CdSn2O2I2 (C2/m)

CdSn2O2I2 was modelled from CdSn2O2Br2 (C2/m; itself a constructed crystal) by replacing Br by I.

Method
The geometry is from r2SCAN+rVV10 (VASP, 520 eV cutoff) under symmetry constraints. Single-point runs followed with the hybrid HSE06 (VASP). Values from rev-vdW-DF2 (VASP) follow a separate relaxation.

Computing times, on virtual CPUs of a shared Intel Xeon server
Method | k-points | One run
r2SCAN+rVV10 (VASP) | 7×7×7 | 4.5 min on 8 CPUs
rev-vdW-DF2 (VASP) | 7×7×7 | 2.5 min on 4 CPUs
MS2 (VASP) | 7×7×7 | 6.5 min on 2 CPUs
HSE06 (VASP) | 4×4×4 | 7.8 min on 16 CPUs
DD-r2SCANH (VASP) | 4×4×4 | 9.4 min on 16 CPUs
One run is the wall time to compute the 7-atom cell from scratch, at fixed geometry with those k-points, plus any analysis of its bands, orbitals and charges, which differs between methods. One run of DD-r2SCANH (VASP) leaves out the run for its permittivity.

Spin-orbit coupling is left out of the properties listed below, though the crystal holds I. The formation energy's elemental references include the I2 molecule.

Properties
Property | Method and value
Band gap (eV) | r2SCAN+rVV10 gives 1.89, HSE06 gives 2.33, rev-vdW-DF2 gives 1.65
Formation energy (eV/atom) | r2SCAN+rVV10 gives −1.172, rev-vdW-DF2 gives −1.159
Volume per atom (Å³) | r2SCAN+rVV10 gives 24.98, rev-vdW-DF2 gives 25.10
Harmonic-mean electron mass (m_e) | r2SCAN+rVV10 gives 0.365, rev-vdW-DF2 gives 0.379
Harmonic-mean hole mass (m_e) | r2SCAN+rVV10 gives 0.81, rev-vdW-DF2 gives 0.88

In r2SCAN+rVV10 the gap is indirect; the valence edge is mainly Sn s, O p and I p; the conduction edge is mainly Sn p. Local-orbital LDA in the program SIESTA disagrees on the volume per atom, giving 22.94 Å³.

Structure
The crystal is monoclinic (C2/m). Its primitive cell in extended XYZ format, in Å:
7
Lattice="0 -3.9025 0 -6.3389 1.9513 0.1177 -1.8651 1.9513 -7.0348" pbc="T T T"
O -5.932 0 -6.548
O -2.272 0 -0.369
I -5.889 0 -2.076
I -2.315 0 -4.841
Cd 0 0 0
Sn -2.984 -1.951 -1.366
Sn -5.22 1.951 -5.551